Relaxed structures: P-62m Pd2Si(10-10) on P-4m2 AlGaAs2(100) [zincblende (110)]

5 cells of Pd2Si(10-10) on 5 of AlGaAs2(100), with [1-21-6] along [02-1]; the film is strained by +3.0% and −2.5% in the plane and −0.1% along its normal. The learned potential PET-MAD placed the film on the substrate, for up to three pairs of terminations. DFT then relaxed up to 6 Å on each side of the interface, with the rest of the substrate held and the rest of the film rigid, and the same atoms of each slab alone.

The interface (30 Al, 60 As, 30 Ga, 90 Pd and 45 Si atoms), relaxed in r2SCAN+rVV10:
255
Lattice="-7.9918 5.6719 0 -3.9959 -11.3438 0 0 0 53.76" pbc="T T F"
As -5.997 -7.261 7.25
As -9.993 -1.589 7.25
As -5.997 -1.589 7.25
As -2.001 -1.589 7.25
As -5.997 4.082 7.25
Ga -7.995 -6.09 7.942
Ga -3.999 -6.09 7.942
Ga -7.995 -0.418 7.942
Ga -3.999 -0.418 7.942
Ga -7.995 5.254 7.942
Al -5.994 -8.497 9.381
Al -9.99 -2.825 9.381
Al -5.994 -2.825 9.381
Al -1.998 -2.825 9.381
Al -5.994 2.846 9.381
As -3.998 -9.912 9.499
As -7.994 -4.241 9.499
As -3.998 -4.24 9.499
As -7.994 1.431 9.499
As -3.998 1.431 9.499
As -5.991 -7.128 11.454
Ga -7.988 -5.69 11.497
Ga -3.992 -5.69 11.497
As -9.987 -1.456 11.454
As -5.991 -1.456 11.454
As -1.995 -1.456 11.454
Ga -7.988 -0.018 11.497
Ga -3.992 -0.018 11.497
As -5.991 4.216 11.454
Ga -7.988 5.654 11.497
As -3.996 -9.923 13.475
Al -5.994 -8.508 13.475
As -7.992 -4.251 13.475
As -3.996 -4.251 13.475
Al -9.99 -2.836 13.475
Al -5.994 -2.836 13.475
Al -1.998 -2.836 13.475
As -7.992 1.421 13.475
As -3.996 1.421 13.475
Al -5.994 2.836 13.475
As -5.994 -7.093 15.473
Ga -7.992 -5.672 15.473
Ga -3.996 -5.672 15.473
As -9.99 -1.421 15.473
As -5.994 -1.421 15.473
As -1.998 -1.421 15.473
Ga -7.992 0 15.473
Ga -3.996 0 15.473
Ga 0 0 15.473
As -5.994 4.251 15.473
As -3.996 -9.923 17.471
Al -5.994 -8.508 17.471
As -7.992 -4.251 17.471
As -3.996 -4.251 17.471
Al -9.99 -2.836 17.471
Al -5.994 -2.836 17.471
Al -1.998 -2.836 17.471
As -7.992 1.421 17.471
As -3.996 1.421 17.471
Al -5.994 2.836 17.471
As -5.994 -7.093 19.469
Ga -7.992 -5.672 19.469
Ga -3.996 -5.672 19.469
As -9.99 -1.421 19.469
As -5.994 -1.421 19.469
As -1.998 -1.421 19.469
Ga -7.992 0 19.469
Ga -3.996 0 19.469
Ga 0 0 19.469
As -5.994 4.251 19.469
As -3.996 -9.923 21.467
Al -5.994 -8.508 21.467
As -7.992 -4.251 21.467
As -3.996 -4.251 21.467
Al -9.99 -2.836 21.467
Al -5.994 -2.836 21.467
Al -1.998 -2.836 21.467
As -7.992 1.421 21.467
As -3.996 1.421 21.467
Al -5.994 2.836 21.467
As -5.994 -7.093 23.465
Ga -7.992 -5.672 23.465
Ga -3.996 -5.672 23.465
As -9.99 -1.421 23.465
As -5.994 -1.421 23.465
As -1.998 -1.421 23.465
Ga -7.992 0 23.465
Ga -3.996 0 23.465
Ga 0 0 23.465
As -5.994 4.251 23.465
As -4.019 -9.886 25.422
As -4.003 -4.207 25.43
As -3.988 1.418 25.447
Al -5.987 2.803 25.423
Al -6.016 -8.483 25.479
As -7.964 -4.24 25.469
Al -9.978 -2.856 25.463
Al -6.002 -2.797 25.48
Al -1.98 -2.828 25.492
As -7.991 1.4 25.5
As -9.962 -6.995 27.281
Ga -4.034 -5.707 27.324
Ga -7.988 5.645 27.337
As -5.998 -7.108 27.53
Ga -7.979 -5.615 27.5
As -9.999 -1.425 27.456
As -5.967 -1.394 27.493
As -2.007 -1.426 27.508
Ga -8.006 -0.01 27.541
Ga -3.958 0.015 27.451
Al -6.003 3.047 29.276
As -3.91 -10.073 29.373
As -8.018 1.629 29.388
As -4.055 1.564 29.35
Al -5.902 -8.607 29.49
As -3.721 -4.552 29.49
Al -5.993 -2.771 29.5
As -7.856 -4.333 29.595
Al -1.993 -2.527 29.728
Al -10.251 -2.37 29.688
Pd -9.9 -4.321 31.099
Pd -4.138 -2.777 31.216
Pd -3.145 -6.302 31.254
Pd -4.754 0.372 31.373
Si -7.747 5.366 31.372
Pd -5.806 3.994 31.479
Si -5.218 -4.984 31.598
Si -6.788 1.837 31.579
Si -4.671 -8.118 31.71
Pd -7.446 -5.579 31.735
Pd -8.529 -1.902 31.722
Si -6.171 -1.475 31.687
Pd -6.997 -8.614 31.83
Pd -2.012 -0.967 31.754
Pd -9.211 1.565 31.829
Pd -4.824 -10.149 33.147
Pd -2.891 -8.18 33.342
Si -8.74 -3.809 33.254
Pd -6.359 -3.35 33.289
Si -9.655 -0.393 33.285
Pd -7.162 0.069 33.286
Si -3.219 0.726 33.296
Si -8.132 -7.139 33.43
Pd -3.7 -4.583 33.429
Si -2.353 -2.621 33.415
Pd -5.511 -6.719 33.504
Pd -10.207 -5.639 33.505
Pd -4.484 -1.312 33.522
Pd -5.284 2.101 33.519
Pd -7.879 3.471 33.564
Pd -6.76 -8.75 34.824
Pd -7.576 -5.292 34.837
Pd -8.368 -1.91 34.781
Pd -1.974 -0.736 34.827
Pd -9.171 1.41 34.831
Si -4.41 -8.371 35.233
Si -5.25 -4.823 35.276
Si -6.065 -1.493 35.277
Si -6.868 1.935 35.281
Si -7.681 5.387 35.289
Pd -2.884 -6.321 35.536
Pd -9.239 -7.377 35.615
Pd -9.985 -3.944 35.661
Pd -3.554 -2.87 35.664
Pd -4.379 0.525 35.663
Pd -5.288 -10.242 36.759
Pd -6.087 -6.839 36.759
Pd -6.886 -3.435 36.759
Pd -7.685 -0.032 36.759
Pd -8.485 3.371 36.759
Si -8.422 -5.478 37.1
Si -2.029 -4.343 37.1
Si -9.222 -2.075 37.1
Si -2.828 -0.94 37.1
Si -3.627 2.463 37.1
Pd -3.576 -8.163 37.476
Pd -10.769 -5.894 37.476
Pd -4.375 -4.76 37.476
Pd -5.174 -1.356 37.476
Pd -5.974 2.047 37.476
Si -4.012 -10.017 38.959
Pd -6.102 -8.62 38.962
Pd -8.694 -7.295 38.958
Si -4.811 -6.613 38.959
Pd -2.301 -6.161 38.958
Pd -6.901 -5.216 38.962
Pd -9.493 -3.892 38.958
Si -5.61 -3.21 38.959
Pd -3.1 -2.757 38.958
Pd -7.7 -1.813 38.962
Pd -1.307 -0.679 38.962
Si -6.41 0.193 38.959
Pd -3.899 0.646 38.958
Pd -8.499 1.59 38.962
Si -7.209 3.596 38.959
Pd -3.576 -8.161 40.442
Pd -10.769 -5.892 40.442
Pd -4.375 -4.758 40.442
Pd -5.175 -1.354 40.442
Pd -5.974 2.049 40.442
Si -8.423 -5.48 40.821
Si -2.03 -4.346 40.821
Si -9.223 -2.077 40.821
Si -2.829 -0.943 40.821
Si -3.628 2.46 40.821
Pd -5.287 -10.24 41.161
Pd -6.086 -6.837 41.161
Pd -6.885 -3.434 41.161
Pd -7.684 -0.031 41.161
Pd -8.484 3.372 41.161
Pd -9.22 -7.396 42.279
Pd -2.826 -6.261 42.279
Pd -10.019 -3.993 42.279
Pd -3.625 -2.858 42.279
Pd -4.424 0.545 42.279
Si -4.465 -8.283 42.653
Si -5.264 -4.88 42.653
Si -6.063 -1.477 42.653
Si -6.862 1.926 42.653
Si -7.662 5.329 42.653
Pd -6.772 -8.729 43.073
Pd -7.571 -5.325 43.073
Pd -8.37 -1.922 43.073
Pd -1.977 -0.788 43.073
Pd -9.17 1.481 43.073
Pd -2.897 -8.05 44.414
Pd -10.089 -5.781 44.414
Pd -3.696 -4.646 44.414
Pd -4.495 -1.243 44.414
Pd -5.294 2.16 44.414
Pd -4.763 -10.137 44.577
Si -8.027 -7.173 44.606
Pd -5.562 -6.734 44.577
Si -8.827 -3.769 44.606
Pd -6.361 -3.33 44.577
Si -2.433 -2.635 44.606
Si -9.626 -0.366 44.606
Pd -7.16 0.073 44.577
Si -3.232 0.768 44.606
Pd -7.959 3.476 44.577
Pd -6.864 -8.737 46.075
Pd -7.663 -5.334 46.075
Pd -8.462 -1.931 46.075
Pd -2.068 -0.796 46.075
Pd -9.261 1.472 46.075
Si -4.486 -8.35 46.28
Si -5.285 -4.947 46.28
Si -6.085 -1.544 46.28
Si -6.884 1.859 46.28
Si -7.683 5.263 46.28
Pd -3.31 -6.317 46.541
Pd -10.503 -4.048 46.541
Pd -4.109 -2.914 46.541
Pd -4.909 0.489 46.541
Pd -5.708 3.892 46.541

The strained slab of P-62m Pd2Si(10-10) alone (90 Pd and 45 Si atoms), relaxed in r2SCAN+rVV10:
135
Lattice="-7.9918 5.6719 0 -3.9959 -11.3438 0 0 0 28.8" pbc="T T F"
Pd -3.33 -6.294 6.833
Pd -10.525 -4.027 6.833
Pd -4.13 -2.892 6.834
Pd -4.931 0.512 6.833
Pd -5.727 3.916 6.834
Si -4.502 -8.32 7.085
Si -5.301 -4.92 7.086
Si -6.1 -1.517 7.085
Si -6.9 1.89 7.086
Si -7.698 5.287 7.086
Pd -6.856 -8.699 7.288
Pd -7.654 -5.301 7.29
Pd -8.454 -1.897 7.288
Pd -2.06 -0.765 7.288
Pd -9.254 1.51 7.29
Si -8.043 -7.143 8.739
Si -8.843 -3.74 8.736
Si -2.45 -2.606 8.739
Si -9.642 -0.337 8.735
Si -3.249 0.797 8.733
Pd -4.759 -10.1 8.777
Pd -5.558 -6.696 8.787
Pd -6.357 -3.294 8.782
Pd -7.157 0.11 8.779
Pd -7.955 3.514 8.789
Pd -2.912 -8.018 8.954
Pd -10.104 -5.749 8.955
Pd -3.71 -4.615 8.955
Pd -4.51 -1.212 8.954
Pd -5.309 2.192 8.954
Pd -6.766 -8.69 10.264
Pd -7.566 -5.283 10.264
Pd -8.365 -1.881 10.263
Pd -1.973 -0.744 10.264
Pd -9.163 1.52 10.264
Si -4.468 -8.239 10.715
Si -5.268 -4.835 10.716
Si -6.067 -1.432 10.715
Si -6.865 1.97 10.716
Si -7.666 5.376 10.716
Pd -9.177 -7.361 11.091
Pd -2.786 -6.227 11.09
Pd -9.979 -3.957 11.09
Pd -3.583 -2.823 11.09
Pd -4.387 0.58 11.089
Pd -5.285 -10.207 12.199
Pd -6.084 -6.804 12.199
Pd -6.884 -3.401 12.199
Pd -7.683 0.002 12.199
Pd -8.482 3.405 12.199
Si -8.42 -5.443 12.541
Si -2.026 -4.309 12.541
Si -9.219 -2.04 12.541
Si -2.825 -0.906 12.541
Si -3.624 2.497 12.541
Pd -3.573 -8.128 12.917
Pd -10.766 -5.859 12.917
Pd -4.373 -4.725 12.917
Pd -5.172 -1.322 12.917
Pd -5.971 2.081 12.917
Si -4.009 -9.982 14.4
Pd -6.099 -8.585 14.402
Pd -8.691 -7.261 14.398
Si -4.808 -6.579 14.4
Pd -2.298 -6.126 14.398
Pd -6.898 -5.182 14.402
Pd -9.491 -3.857 14.398
Si -5.608 -3.176 14.4
Pd -3.097 -2.723 14.398
Pd -7.698 -1.779 14.402
Pd -1.304 -0.645 14.402
Si -6.407 0.227 14.4
Pd -3.896 0.68 14.398
Pd -8.497 1.624 14.402
Si -7.206 3.63 14.4
Pd -3.574 -8.126 15.882
Pd -10.766 -5.857 15.882
Pd -4.373 -4.723 15.882
Pd -5.172 -1.32 15.882
Pd -5.971 2.083 15.882
Si -8.421 -5.446 16.262
Si -2.027 -4.311 16.262
Si -9.22 -2.043 16.262
Si -2.826 -0.908 16.262
Si -3.626 2.495 16.262
Pd -5.284 -10.206 16.601
Pd -6.083 -6.803 16.601
Pd -6.882 -3.4 16.601
Pd -7.682 0.003 16.601
Pd -8.481 3.407 16.601
Pd -9.217 -7.361 17.719
Pd -2.824 -6.227 17.719
Pd -10.016 -3.958 17.719
Pd -3.623 -2.824 17.719
Pd -4.422 0.579 17.719
Si -4.462 -8.249 18.093
Si -5.261 -4.846 18.093
Si -6.06 -1.443 18.093
Si -6.86 1.96 18.093
Si -7.659 5.364 18.093
Pd -6.769 -8.694 18.514
Pd -7.569 -5.291 18.514
Pd -8.368 -1.888 18.514
Pd -1.974 -0.753 18.514
Pd -9.167 1.515 18.514
Pd -2.894 -8.015 19.855
Pd -10.087 -5.747 19.855
Pd -3.693 -4.612 19.855
Pd -4.492 -1.209 19.855
Pd -5.291 2.194 19.855
Pd -4.76 -10.102 20.018
Si -8.025 -7.138 20.047
Pd -5.559 -6.699 20.018
Si -8.824 -3.735 20.047
Pd -6.358 -3.296 20.018
Si -2.43 -2.601 20.047
Si -9.623 -0.332 20.047
Pd -7.157 0.107 20.018
Si -3.23 0.802 20.047
Pd -7.957 3.51 20.018
Pd -6.861 -8.703 21.516
Pd -7.66 -5.3 21.516
Pd -8.459 -1.896 21.516
Pd -2.066 -0.762 21.516
Pd -9.258 1.507 21.516
Si -4.484 -8.316 21.721
Si -5.283 -4.912 21.721
Si -6.082 -1.509 21.721
Si -6.881 1.894 21.721
Si -7.68 5.297 21.721
Pd -3.308 -6.283 21.981
Pd -10.5 -4.014 21.981
Pd -4.107 -2.879 21.981
Pd -4.906 0.524 21.981
Pd -5.705 3.927 21.981

The interface (30 Al, 60 As, 30 Ga, 90 Pd and 45 Si atoms), relaxed in r2SCAN+rVV10:
255
Lattice="-7.9918 5.6719 0 -3.9959 -11.3438 0 0 0 53.76" pbc="T T F"
As -5.997 -7.261 7.297
As -9.993 -1.589 7.297
As -5.997 -1.589 7.297
As -2.001 -1.589 7.297
As -5.997 4.082 7.297
Ga -7.995 -6.09 7.989
Ga -3.999 -6.09 7.989
Ga -7.995 -0.418 7.989
Ga -3.999 -0.418 7.989
Ga -7.995 5.254 7.989
Al -5.994 -8.497 9.429
Al -9.99 -2.825 9.429
Al -5.994 -2.825 9.429
Al -1.998 -2.825 9.429
Al -5.994 2.846 9.429
As -3.998 -9.912 9.546
As -7.994 -4.241 9.546
As -3.998 -4.24 9.546
As -7.994 1.431 9.546
As -3.998 1.431 9.546
As -5.991 -7.128 11.501
Ga -7.988 -5.69 11.544
Ga -3.992 -5.69 11.544
As -9.987 -1.456 11.501
As -5.991 -1.456 11.501
As -1.995 -1.456 11.501
Ga -7.988 -0.018 11.544
Ga -3.992 -0.018 11.544
As -5.991 4.216 11.501
Ga -7.988 5.654 11.544
As -3.996 -9.923 13.523
Al -5.994 -8.508 13.523
As -7.992 -4.251 13.523
As -3.996 -4.251 13.523
Al -9.99 -2.836 13.523
Al -5.994 -2.836 13.523
Al -1.998 -2.836 13.523
As -7.992 1.421 13.523
As -3.996 1.421 13.523
Al -5.994 2.836 13.523
As -5.994 -7.093 15.521
Ga -7.992 -5.672 15.521
Ga -3.996 -5.672 15.521
As -9.99 -1.421 15.521
As -5.994 -1.421 15.521
As -1.998 -1.421 15.521
Ga -7.992 0 15.521
Ga -3.996 0 15.521
Ga 0 0 15.521
As -5.994 4.251 15.521
As -3.996 -9.923 17.519
Al -5.994 -8.508 17.519
As -7.992 -4.251 17.519
As -3.996 -4.251 17.519
Al -9.99 -2.836 17.519
Al -5.994 -2.836 17.519
Al -1.998 -2.836 17.519
As -7.992 1.421 17.519
As -3.996 1.421 17.519
Al -5.994 2.836 17.519
As -5.994 -7.093 19.517
Ga -7.992 -5.672 19.517
Ga -3.996 -5.672 19.517
As -9.99 -1.421 19.517
As -5.994 -1.421 19.517
As -1.998 -1.421 19.517
Ga -7.992 0 19.517
Ga -3.996 0 19.517
Ga 0 0 19.517
As -5.994 4.251 19.517
As -3.996 -9.923 21.514
Al -5.994 -8.508 21.514
As -7.992 -4.251 21.514
As -3.996 -4.251 21.514
Al -9.99 -2.836 21.514
Al -5.994 -2.836 21.514
Al -1.998 -2.836 21.514
As -7.992 1.421 21.514
As -3.996 1.421 21.514
Al -5.994 2.836 21.514
As -5.994 -7.093 23.512
Ga -7.992 -5.672 23.512
Ga -3.996 -5.672 23.512
As -9.99 -1.421 23.512
As -5.994 -1.421 23.512
As -1.998 -1.421 23.512
Ga -7.992 0 23.512
Ga -3.996 0 23.512
Ga 0 0 23.512
As -5.994 4.251 23.512
As -4.062 -9.913 25.5
Al -6.055 -8.495 25.525
As -8.015 -4.256 25.514
As -4.025 -4.204 25.463
Al -10.023 -2.884 25.484
Al -6.037 -2.812 25.527
Al -2.002 -2.831 25.534
As -8.009 1.401 25.524
As -4.032 1.403 25.521
Al -6.021 2.829 25.502
Ga -4.048 -5.715 27.345
As -6.086 4.301 27.447
As -6.088 -7.043 27.516
Ga -8.102 -5.629 27.546
As -10.043 -1.457 27.461
Ga -8.036 -0.092 27.479
Ga -4.007 -0.013 27.533
Ga -0.082 0.004 27.486
As -6.005 -1.464 27.579
As -2.035 -1.446 27.567
As -4.086 -9.79 29.392
As -8.13 1.417 29.413
As -4.086 1.558 29.426
Al -6.136 2.847 29.393
As -3.944 -4.452 29.463
Al -6.039 -3.058 29.472
Al -6.063 -8.352 29.584
As -8.084 -4.366 29.638
Al -2.13 -2.68 29.701
Al -10.196 -2.332 29.73
Pd -3.329 -6.186 31.109
Pd -9.663 -6.994 31.201
Pd -10.134 -4.264 31.206
Pd -4.219 -2.786 31.296
Pd -4.815 0.139 31.29
Si -7.264 0.471 31.434
Si -4.439 -10.673 31.605
Si -5.529 -6.859 31.593
Si -6.511 -1.836 31.684
Pd -2.084 -1.071 31.725
Si -7.827 3.753 31.681
Pd -7.481 -5.542 31.792
Pd -7.377 -8.694 31.889
Pd -1.599 -4.065 31.931
Pd -8.925 -1.849 31.939
Pd -6.226 2.134 32.994
Pd -3.642 -8.162 33.075
Pd -4.556 -4.785 33.184
Si -8.68 -7.188 33.419
Si -2.343 -6.063 33.401
Pd -10.917 -5.83 33.361
Si -3.922 0.792 33.419
Si -9.45 -3.801 33.463
Si -3.066 -2.821 33.541
Pd -5.021 -1.368 33.459
Pd -7.096 -3.342 33.65
Pd -7.918 0.011 33.739
Pd -1.567 1.111 33.669
Pd -6.307 -6.941 33.841
Pd -8.71 3.371 33.903
Pd -8.4 -5.383 35.187
Si -5.096 -8.44 35.299
Pd -3.817 -6.42 35.325
Si -5.958 -5.013 35.267
Pd -9.178 -1.998 35.26
Si -6.695 -1.607 35.331
Pd -2.835 -0.892 35.344
Pd -5.478 0.488 35.331
Si -7.514 1.809 35.321
Pd -6.156 3.779 35.334
Pd -2.005 -4.347 35.363
Pd -11.02 -4.046 35.369
Pd -4.62 -3.077 35.411
Si -0.324 -0.426 35.362
Pd -3.582 2.437 35.352
Pd -6.353 -6.861 36.798
Pd -7.152 -3.458 36.798
Pd -7.952 -0.055 36.798
Pd -1.558 1.08 36.798
Pd -8.751 3.348 36.798
Si -8.699 -7.273 37.177
Si -2.305 -6.138 37.177
Si -9.498 -3.87 37.177
Si -3.104 -2.735 37.177
Si -3.904 0.668 37.177
Pd -3.843 -8.184 37.517
Pd -11.036 -5.916 37.517
Pd -4.643 -4.781 37.517
Pd -5.442 -1.378 37.517
Pd -6.241 2.025 37.517
Pd -7.039 -8.75 38.711
Pd -7.838 -5.347 38.711
Pd -8.637 -1.944 38.711
Pd -2.244 -0.81 38.711
Pd -9.437 1.459 38.711
Si -4.704 -10.111 39.053
Si -5.503 -6.708 39.053
Si -6.302 -3.305 39.053
Si -7.101 0.098 39.053
Si -7.901 3.501 39.053
Pd -3.156 -6.292 39.429
Pd -10.349 -4.023 39.429
Pd -3.956 -2.889 39.429
Pd -4.755 0.514 39.429
Pd -5.554 3.918 39.429
Pd -4.432 -8.294 40.911
Pd -7.024 -6.969 40.914
Si -9.114 -5.572 40.912
Pd -5.231 -4.891 40.911
Si -2.721 -4.438 40.912
Pd -7.823 -3.566 40.914
Pd -1.43 -2.432 40.914
Si -9.913 -2.169 40.912
Pd -6.03 -1.488 40.911
Si -3.52 -1.035 40.912
Pd -8.623 -0.163 40.914
Pd -2.229 0.971 40.914
Pd -6.829 1.915 40.911
Si -4.319 2.368 40.912
Pd -7.629 5.319 40.911
Pd -3.149 -6.296 42.398
Pd -10.341 -4.028 42.398
Pd -3.948 -2.893 42.398
Pd -4.747 0.51 42.398
Pd -5.546 3.913 42.398
Si -4.708 -10.126 42.75
Si -5.507 -6.723 42.75
Si -6.307 -3.32 42.75
Si -7.106 0.084 42.75
Si -7.905 3.487 42.75
Pd -7.016 -8.758 43.074
Pd -7.815 -5.354 43.074
Pd -8.614 -1.951 43.074
Pd -2.221 -0.817 43.074
Pd -9.414 1.452 43.074
Pd -3.918 -8.194 44.247
Pd -11.111 -5.925 44.247
Pd -4.717 -4.791 44.247
Pd -5.516 -1.387 44.247
Pd -6.315 2.016 44.247
Si -8.79 -7.318 44.668
Si -2.396 -6.184 44.668
Si -9.589 -3.915 44.668
Si -3.195 -2.781 44.668
Si -3.995 0.623 44.668
Pd -6.407 -6.867 44.996
Pd -7.206 -3.464 44.996
Pd -8.006 -0.06 44.996
Pd -1.612 1.074 44.996
Pd -8.805 3.343 44.996
Pd -8.554 -5.489 46.177
Pd -2.16 -4.354 46.177
Pd -9.353 -2.085 46.177
Pd -2.959 -0.951 46.177
Pd -3.759 2.452 46.177
Si -5.24 -8.436 46.432
Si -6.04 -5.033 46.432
Si -6.839 -1.63 46.432
Si -0.445 -0.495 46.432
Si -7.638 1.773 46.432
Pd -4.036 -6.414 46.491
Pd -11.228 -4.145 46.491
Pd -4.835 -3.011 46.491
Pd -5.634 0.392 46.491
Pd -6.433 3.795 46.491

The strained slab of P-62m Pd2Si(10-10) alone (90 Pd and 45 Si atoms), relaxed in r2SCAN+rVV10:
135
Lattice="-7.9918 5.6719 0 -3.9959 -11.3438 0 0 0 28.8" pbc="T T F"
Pd -3.236 -6.079 6.811
Pd -10.361 -3.938 6.841
Pd -3.908 -3.099 6.796
Pd -4.905 0.872 6.777
Pd -5.403 3.788 6.841
Si -4.673 -10.204 7.248
Si -5.523 -6.62 7.192
Si -6.251 -3.349 7.188
Si -7.114 0.19 7.191
Si -7.729 3.446 7.221
Pd -6.643 -8.787 7.318
Pd -7.611 -5.343 7.333
Pd -8.277 -1.953 7.305
Pd -9.154 1.481 7.308
Pd -2.577 -0.644 7.543
Pd -5.549 -1.343 8.523
Pd -3.987 -8.115 8.617
Pd -11.089 -5.926 8.632
Pd -4.771 -4.776 8.748
Pd -6.366 2.059 8.776
Si -4.024 0.766 8.928
Si -8.834 -7.147 9.016
Si -2.441 -6.086 8.961
Si -9.63 -3.682 8.978
Si -3.266 -2.608 8.963
Pd -0.926 -2.274 9.329
Pd -6.513 -6.867 9.403
Pd -7.282 -3.462 9.4
Pd -8.108 -0.07 9.393
Pd -1.649 1.076 9.448
Pd -2.171 -4.282 10.81
Pd -11.136 -4.107 10.828
Pd -4.76 -2.939 10.842
Si -6.834 -1.589 10.838
Pd -5.517 0.376 10.831
Pd -3.772 2.484 10.847
Si -5.239 -8.389 10.858
Pd -3.923 -6.4 10.865
Pd -8.556 -5.432 10.877
Si -6.026 -4.993 10.874
Pd -9.338 -2.049 10.892
Pd -2.941 -0.916 10.923
Si -0.424 -0.466 10.859
Si -7.657 1.814 10.859
Pd -6.356 3.842 10.874
Pd -6.471 -6.848 12.327
Pd -7.27 -3.445 12.327
Pd -0.877 -2.311 12.327
Pd -8.07 -0.042 12.327
Pd -1.676 1.092 12.327
Si -8.817 -7.26 12.707
Si -2.423 -6.126 12.707
Si -9.616 -3.857 12.707
Si -3.223 -2.723 12.707
Si -4.022 0.68 12.707
Pd -3.961 -8.172 13.046
Pd -11.154 -5.903 13.046
Pd -4.761 -4.769 13.046
Pd -5.56 -1.366 13.046
Pd -6.359 2.037 13.046
Pd -7.157 -8.738 14.241
Pd -7.956 -5.335 14.241
Pd -1.563 -4.2 14.241
Pd -8.755 -1.932 14.241
Pd -2.362 -0.797 14.241
Si -4.822 -10.099 14.582
Si -5.621 -6.695 14.582
Si -6.42 -3.292 14.582
Si -7.219 0.111 14.582
Si -8.019 3.514 14.582
Pd -3.275 -6.279 14.959
Pd -10.467 -4.011 14.959
Pd -4.074 -2.876 14.959
Pd -4.873 0.527 14.959
Pd -5.672 3.93 14.959
Pd -4.55 -8.281 16.44
Pd -7.142 -6.957 16.444
Si -9.232 -5.56 16.442
Pd -5.349 -4.878 16.44
Si -2.839 -4.426 16.442
Pd -7.941 -3.554 16.444
Pd -1.548 -2.419 16.444
Si -10.031 -2.157 16.442
Pd -6.149 -1.475 16.44
Si -3.638 -1.022 16.442
Pd -8.741 -0.151 16.444
Pd -2.347 0.984 16.444
Pd -6.948 1.928 16.44
Si -4.437 2.381 16.442
Pd -7.747 5.331 16.44
Pd -3.267 -6.284 17.927
Pd -10.46 -4.015 17.927
Pd -4.066 -2.881 17.927
Pd -4.865 0.522 17.927
Pd -5.664 3.925 17.927
Si -4.826 -10.113 18.28
Si -5.625 -6.71 18.28
Si -6.425 -3.307 18.28
Si -7.224 0.096 18.28
Si -8.023 3.499 18.28
Pd -7.134 -8.745 18.603
Pd -7.933 -5.342 18.603
Pd -1.54 -4.207 18.603
Pd -8.732 -1.939 18.603
Pd -2.339 -0.804 18.603
Pd -4.036 -8.181 19.777
Pd -11.229 -5.912 19.777
Pd -4.835 -4.778 19.777
Pd -5.634 -1.375 19.777
Pd -6.434 2.028 19.777
Si -8.908 -7.306 20.198
Si -2.514 -6.171 20.198
Si -9.707 -3.902 20.198
Si -3.313 -2.768 20.198
Si -4.113 0.635 20.198
Pd -6.525 -6.854 20.525
Pd -7.325 -3.451 20.525
Pd -0.931 -2.317 20.525
Pd -8.124 -0.048 20.525
Pd -1.73 1.086 20.525
Pd -8.672 -5.476 21.706
Pd -2.278 -4.342 21.706
Pd -9.471 -2.073 21.706
Pd -3.077 -0.938 21.706
Pd -3.877 2.465 21.706
Si -5.358 -8.423 21.961
Pd -4.154 -6.402 22.02
Si -6.158 -5.02 21.961
Pd -11.346 -4.133 22.02
Pd -4.953 -2.998 22.02
Si -6.957 -1.617 21.961
Si -0.563 -0.483 21.961
Pd -5.752 0.405 22.02
Si -7.756 1.786 21.961
Pd -6.551 3.808 22.02
